Relaxed structures: ZnSe/Zn0.9375Mg0.0625Se on GaAs(001)

Each layer is strained to the substrate's lattice, and an alloy is one quasirandom cell.

A superlattice of the two layers (MgSe48Zn47), relaxed in r2SCAN:
96
Lattice="7.9917 0 0 0 7.9917 0 0 0 33.9749" pbc="T T T"
Zn 3.999 4 0.699
Zn 7.989 4 0.699
Zn 3.999 7.988 0.699
Zn 7.989 7.988 0.699
Se 1.998 3.997 2.107
Se 5.994 3.998 2.113
Se 1.998 7.99 2.107
Se 5.994 7.99 2.113
Zn 1.998 1.998 3.52
Zn 5.994 1.998 3.524
Zn 1.998 5.994 3.523
Zn 5.994 5.994 3.527
Se 0.001 1.998 4.935
Se 3.995 1.998 4.935
Se 0.001 5.994 4.936
Se 3.995 5.994 4.936
Zn 0 0 6.348
Zn 3.995 0 6.348
Zn 0 3.995 6.348
Zn 3.995 3.995 6.348
Se 1.998 0 7.761
Se 5.994 0 7.76
Se 1.998 3.996 7.761
Se 5.994 3.996 7.76
Zn 1.998 1.998 9.174
Zn 5.994 1.998 9.173
Zn 1.998 5.994 9.173
Zn 5.994 5.994 9.173
Se 0 1.998 10.585
Se 3.996 1.998 10.585
Se 0 5.994 10.585
Se 3.996 5.994 10.585
Zn 0 0 11.998
Zn 3.996 0 11.998
Zn 0 3.996 11.998
Zn 3.996 3.996 11.998
Se 1.998 -0.001 13.411
Se 5.994 -0.001 13.411
Se 1.998 3.997 13.411
Se 5.994 3.996 13.411
Zn 1.998 1.998 14.822
Zn 5.994 1.998 14.821
Zn 1.998 5.994 14.827
Zn 5.994 5.994 14.826
Se -0.001 1.998 16.236
Se 3.997 1.998 16.236
Se 3.997 5.994 16.237
Se 7.991 5.994 16.237
Zn 0.001 0.001 17.649
Zn 3.995 0.001 17.649
Zn 0.001 3.994 17.649
Zn 3.995 3.994 17.649
Se 1.998 4.003 19.057
Se 5.994 3.999 19.064
Se 1.998 7.984 19.057
Se 5.994 7.988 19.064
Zn 1.998 1.998 20.455
Zn 5.994 1.998 20.472
Zn 1.998 5.994 20.483
Zn 5.994 5.994 20.485
Se 0.012 1.998 21.871
Se 3.984 1.998 21.871
Se 0.003 5.994 21.901
Se 3.993 5.994 21.901
Zn 0.016 0.016 23.299
Zn 3.979 0.016 23.299
Zn 0.016 3.98 23.299
Zn 3.979 3.98 23.299
Se 1.998 -0.001 24.741
Se 5.994 0.052 24.683
Se 5.994 3.944 24.683
Se 1.998 3.997 24.741
Zn 1.998 1.998 26.161
Zn 5.994 1.998 26.153
Zn 1.998 5.994 26.17
Mg 5.994 5.994 26.162
Se 0 1.998 27.58
Se 3.996 1.998 27.58
Se 0.052 5.994 27.639
Se 3.944 5.994 27.639
Zn 0.016 0.017 29.023
Zn 3.98 0.017 29.023
Zn 0.016 3.979 29.023
Zn 3.98 3.979 29.023
Se 5.994 0.005 30.42
Se 5.994 3.991 30.42
Se 1.998 0.014 30.451
Se 1.998 3.982 30.451
Zn 5.994 1.998 31.844
Zn 1.998 5.994 31.846
Zn 5.994 5.994 31.832
Zn 1.998 1.998 31.873
Se 4.004 1.998 33.268
Se 7.983 1.998 33.268
Se 4 5.994 33.254
Se 7.988 5.994 33.254
